Relaxed structures from a DFT study of CC(C)O adsorbed on Mo(111)

They can include metastable forms and reference structures, such as a clean host or a free molecule. Learned potentials proposed many of the starting structures, and made any amorphous part.

A slab (C3Mo84O), relaxed in rev-vdW-DF2 with the first 42 atoms held:
88
Lattice="11.7814 0 0 -5.8907 10.203 0 0 0 25" pbc="T T F"
Mo 9.257 0.486 6
Mo 1.683 1.943 6
Mo 5.891 3.401 6
Mo -1.683 4.859 6
Mo 2.525 6.316 6
Mo 6.732 7.774 6
Mo -0.841 9.231 6
Mo 6.732 0.972 6.909
Mo -0.841 2.429 6.909
Mo 3.366 3.887 6.909
Mo 7.574 5.344 6.909
Mo 0 6.802 6.909
Mo 4.208 8.26 6.909
Mo -3.366 9.717 6.909
Mo 0 0 7.818
Mo 4.208 1.458 7.818
Mo 8.415 2.915 7.818
Mo 0.842 4.373 7.818
Mo 5.049 5.83 7.818
Mo -2.525 7.288 7.818
Mo 1.683 8.745 7.818
Mo 9.257 0.486 8.727
Mo 1.683 1.943 8.727
Mo 5.891 3.401 8.727
Mo -1.683 4.859 8.727
Mo 2.525 6.316 8.727
Mo 6.732 7.774 8.727
Mo -0.841 9.231 8.727
Mo 6.732 0.972 9.636
Mo -0.841 2.429 9.636
Mo 3.366 3.887 9.636
Mo 7.574 5.344 9.636
Mo 0 6.802 9.636
Mo 4.208 8.26 9.636
Mo -3.366 9.717 9.636
Mo 0 0 10.545
Mo 4.208 1.458 10.545
Mo 8.415 2.915 10.545
Mo 0.842 4.373 10.545
Mo 5.049 5.83 10.545
Mo -2.525 7.288 10.545
Mo 1.683 8.745 10.545
Mo 9.272 0.47 11.467
Mo 1.683 1.936 11.455
Mo 5.903 3.415 11.453
Mo -1.696 4.875 11.469
Mo 2.522 6.324 11.465
Mo 6.722 7.769 11.475
Mo -0.849 9.222 11.461
Mo 6.745 0.962 12.37
Mo -0.845 2.423 12.388
Mo 3.35 3.884 12.358
Mo 7.568 5.351 12.419
Mo -0.004 6.794 12.399
Mo 4.214 8.246 12.429
Mo -3.373 9.712 12.4
Mo 4.247 1.484 13.241
Mo 8.428 2.901 13.281
Mo 0.814 4.382 13.284
Mo 5.03 5.829 13.3
Mo -2.565 7.296 13.34
Mo 1.688 8.735 13.293
Mo -5.882 10.186 13.32
Mo 1.669 1.986 14.231
Mo 5.876 3.415 14.226
Mo -0.816 9.21 14.238
Mo 9.277 0.452 14.276
Mo -1.691 4.862 14.276
Mo 2.509 6.326 14.278
Mo 6.701 7.749 14.392
Mo 6.745 0.969 14.984
Mo -0.844 2.425 15.021
Mo 3.306 3.851 14.977
Mo -0.036 6.797 15.042
Mo -3.203 9.935 15.032
Mo 7.612 5.189 15.095
Mo 4.087 8.276 15.173
Mo 0.827 4.379 15.746
Mo 0.011 0.035 15.799
Mo 4.307 1.519 15.764
Mo 8.435 2.829 15.772
Mo 4.924 5.635 15.78
Mo -2.62 7.323 15.799
Mo 1.612 8.754 15.777
C -4.267 8.767 16.295
C 6.685 6.526 16.428
C 6.475 7.898 16.706
O 5.248 8.47 17.029

A slab (C3Mo84O), relaxed in rev-vdW-DF2 with the first 42 atoms held:
88
Lattice="11.7814 0 0 -5.8907 10.203 0 0 0 25" pbc="T T F"
Mo 9.257 0.486 6
Mo 1.683 1.943 6
Mo 5.891 3.401 6
Mo -1.683 4.859 6
Mo 2.525 6.316 6
Mo 6.732 7.774 6
Mo -0.841 9.231 6
Mo 6.732 0.972 6.909
Mo -0.841 2.429 6.909
Mo 3.366 3.887 6.909
Mo 7.574 5.344 6.909
Mo 0 6.802 6.909
Mo 4.208 8.26 6.909
Mo -3.366 9.717 6.909
Mo 0 0 7.818
Mo 4.208 1.458 7.818
Mo 8.415 2.915 7.818
Mo 0.842 4.373 7.818
Mo 5.049 5.83 7.818
Mo -2.525 7.288 7.818
Mo 1.683 8.745 7.818
Mo 9.257 0.486 8.727
Mo 1.683 1.943 8.727
Mo 5.891 3.401 8.727
Mo -1.683 4.859 8.727
Mo 2.525 6.316 8.727
Mo 6.732 7.774 8.727
Mo -0.841 9.231 8.727
Mo 6.732 0.972 9.636
Mo -0.841 2.429 9.636
Mo 3.366 3.887 9.636
Mo 7.574 5.344 9.636
Mo 0 6.802 9.636
Mo 4.208 8.26 9.636
Mo -3.366 9.717 9.636
Mo 0 0 10.545
Mo 4.208 1.458 10.545
Mo 8.415 2.915 10.545
Mo 0.842 4.373 10.545
Mo 5.049 5.83 10.545
Mo -2.525 7.288 10.545
Mo 1.683 8.745 10.545
Mo 1.662 1.946 11.449
Mo 9.263 0.481 11.475
Mo 5.9 3.4 11.464
Mo -1.686 4.839 11.467
Mo 2.53 6.338 11.467
Mo 6.723 7.772 11.464
Mo -0.841 9.233 11.457
Mo 6.734 0.963 12.401
Mo -0.851 2.416 12.417
Mo 3.364 3.899 12.37
Mo 7.578 5.337 12.397
Mo 0.001 6.801 12.392
Mo 4.212 8.266 12.43
Mo -3.361 9.699 12.36
Mo 4.152 1.479 13.243
Mo 8.423 2.877 13.34
Mo 0.842 4.391 13.28
Mo 5.046 5.842 13.295
Mo -2.53 7.256 13.283
Mo 1.686 8.761 13.321
Mo 5.887 10.189 13.304
Mo 1.67 1.928 14.219
Mo 5.891 3.432 14.244
Mo -0.888 9.199 14.239
Mo -1.689 4.845 14.274
Mo 2.531 6.353 14.281
Mo 6.726 7.763 14.278
Mo 9.279 0.472 14.392
Mo 6.443 1.004 15.034
Mo 3.353 3.897 14.982
Mo 7.578 5.317 15.038
Mo -0.008 6.806 15.021
Mo -3.325 9.68 14.98
Mo -0.727 2.543 15.092
Mo 4.244 8.152 15.174
Mo -2.539 7.261 15.747
Mo 4.086 1.512 15.766
Mo 8.427 2.812 15.801
Mo 0.905 4.435 15.773
Mo 5.06 5.774 15.774
Mo 1.633 8.733 15.796
Mo -5.686 10.199 15.784
C 7.979 0.675 16.304
C 10.328 1.088 16.421
C 9.253 0.21 16.704
O 3.494 9.065 17.026

A slab (C3Mo84O), relaxed in rev-vdW-DF2 with the first 42 atoms held:
88
Lattice="11.7814 0 0 -5.8907 10.203 0 0 0 25" pbc="T T F"
Mo 9.257 0.486 6
Mo 1.683 1.943 6
Mo 5.891 3.401 6
Mo -1.683 4.859 6
Mo 2.525 6.316 6
Mo 6.732 7.774 6
Mo -0.841 9.231 6
Mo 6.732 0.972 6.909
Mo -0.841 2.429 6.909
Mo 3.366 3.887 6.909
Mo 7.574 5.344 6.909
Mo 0 6.802 6.909
Mo 4.208 8.26 6.909
Mo -3.366 9.717 6.909
Mo 0 0 7.818
Mo 4.208 1.458 7.818
Mo 8.415 2.915 7.818
Mo 0.842 4.373 7.818
Mo 5.049 5.83 7.818
Mo -2.525 7.288 7.818
Mo 1.683 8.745 7.818
Mo 9.257 0.486 8.727
Mo 1.683 1.943 8.727
Mo 5.891 3.401 8.727
Mo -1.683 4.859 8.727
Mo 2.525 6.316 8.727
Mo 6.732 7.774 8.727
Mo -0.841 9.231 8.727
Mo 6.732 0.972 9.636
Mo -0.841 2.429 9.636
Mo 3.366 3.887 9.636
Mo 7.574 5.344 9.636
Mo 0 6.802 9.636
Mo 4.208 8.26 9.636
Mo -3.366 9.717 9.636
Mo 0 0 10.545
Mo 4.208 1.458 10.545
Mo 8.415 2.915 10.545
Mo 0.842 4.373 10.545
Mo 5.049 5.83 10.545
Mo -2.525 7.288 10.545
Mo 1.683 8.745 10.545
Mo 9.258 0.483 11.462
Mo 1.684 1.959 11.465
Mo 5.889 3.401 11.466
Mo -1.677 4.863 11.472
Mo 2.523 6.318 11.474
Mo 6.718 7.771 11.455
Mo -0.836 9.219 11.458
Mo 6.739 0.973 12.391
Mo -0.837 2.435 12.412
Mo 3.361 3.883 12.392
Mo 7.577 5.339 12.393
Mo -0.002 6.787 12.393
Mo 4.2 8.252 12.402
Mo -3.371 9.719 12.378
Mo -0.006 0.011 13.284
Mo 4.215 1.431 13.271
Mo 8.427 2.907 13.295
Mo 0.861 4.4 13.33
Mo 5.031 5.817 13.307
Mo -2.566 7.294 13.274
Mo 1.678 8.732 13.307
Mo 6.72 7.777 14.246
Mo -0.835 9.254 14.232
Mo 9.255 0.501 14.261
Mo 1.661 1.947 14.267
Mo 5.931 3.401 14.257
Mo -1.695 4.843 14.278
Mo 2.532 6.331 14.336
Mo 6.744 0.985 15.016
Mo 3.448 3.705 15.05
Mo 7.577 5.343 15.019
Mo 4.244 8.308 15.021
Mo -3.374 9.723 14.995
Mo -0.83 2.449 15.053
Mo -0.203 6.855 15.051
Mo 0.004 0.011 15.751
Mo 4.222 1.378 15.77
Mo 8.425 2.902 15.757
Mo 0.957 4.505 15.826
Mo 4.994 5.847 15.785
Mo -2.629 7.318 15.771
Mo 1.698 8.693 15.784
C 3.046 5.208 16.401
C 1.346 6.68 16.402
C 2.222 5.974 17.364
O 2.249 6.004 18.592

A slab (C3Mo84O), relaxed in rev-vdW-DF2 with the first 42 atoms held:
88
Lattice="11.7814 0 0 -5.8907 10.203 0 0 0 25" pbc="T T F"
Mo 9.257 0.486 6
Mo 1.683 1.943 6
Mo 5.891 3.401 6
Mo -1.683 4.859 6
Mo 2.525 6.316 6
Mo 6.732 7.774 6
Mo -0.841 9.231 6
Mo 6.732 0.972 6.909
Mo -0.841 2.429 6.909
Mo 3.366 3.887 6.909
Mo 7.574 5.344 6.909
Mo 0 6.802 6.909
Mo 4.208 8.26 6.909
Mo -3.366 9.717 6.909
Mo 0 0 7.818
Mo 4.208 1.458 7.818
Mo 8.415 2.915 7.818
Mo 0.842 4.373 7.818
Mo 5.049 5.83 7.818
Mo -2.525 7.288 7.818
Mo 1.683 8.745 7.818
Mo 9.257 0.486 8.727
Mo 1.683 1.943 8.727
Mo 5.891 3.401 8.727
Mo -1.683 4.859 8.727
Mo 2.525 6.316 8.727
Mo 6.732 7.774 8.727
Mo -0.841 9.231 8.727
Mo 6.732 0.972 9.636
Mo -0.841 2.429 9.636
Mo 3.366 3.887 9.636
Mo 7.574 5.344 9.636
Mo 0 6.802 9.636
Mo 4.208 8.26 9.636
Mo -3.366 9.717 9.636
Mo 0 0 10.545
Mo 4.208 1.458 10.545
Mo 8.415 2.915 10.545
Mo 0.842 4.373 10.545
Mo 5.049 5.83 10.545
Mo -2.525 7.288 10.545
Mo 1.683 8.745 10.545
Mo 9.252 0.496 11.485
Mo 1.677 1.933 11.463
Mo 5.895 3.391 11.464
Mo -1.68 4.859 11.458
Mo 2.525 6.318 11.459
Mo 6.725 7.782 11.468
Mo -0.839 9.235 11.471
Mo 6.726 0.957 12.389
Mo -0.85 2.425 12.409
Mo 3.366 3.873 12.381
Mo 7.573 5.357 12.377
Mo 0 6.806 12.381
Mo 4.194 8.252 12.398
Mo -3.366 9.715 12.399
Mo 4.211 1.453 13.297
Mo 8.404 2.931 13.301
Mo 0.839 4.363 13.279
Mo 5.042 5.803 13.266
Mo -2.513 7.298 13.286
Mo 1.683 8.76 13.289
Mo 5.856 10.199 13.32
Mo -1.673 4.88 14.246
Mo 9.227 0.507 14.298
Mo 1.68 1.927 14.267
Mo 5.922 3.407 14.251
Mo 2.494 6.306 14.251
Mo 6.751 7.79 14.267
Mo -0.823 9.218 14.296
Mo -0.821 2.487 15.037
Mo 3.368 3.875 14.995
Mo 7.569 5.425 14.986
Mo 0.002 6.797 15.023
Mo 4.236 8.074 15.043
Mo -3.35 9.723 15.027
Mo 6.652 1.017 15.09
Mo 0.852 4.359 15.749
Mo 11.74 0.017 15.777
Mo 4.153 1.471 15.774
Mo 8.438 3.063 15.825
Mo 5.042 5.758 15.765
Mo -2.524 7.288 15.752
Mo 1.62 8.599 15.893
C 3.801 9.745 16.236
C 8.116 1.315 16.653
C 8.596 0.031 17.041
O 2.005 9.357 17.762
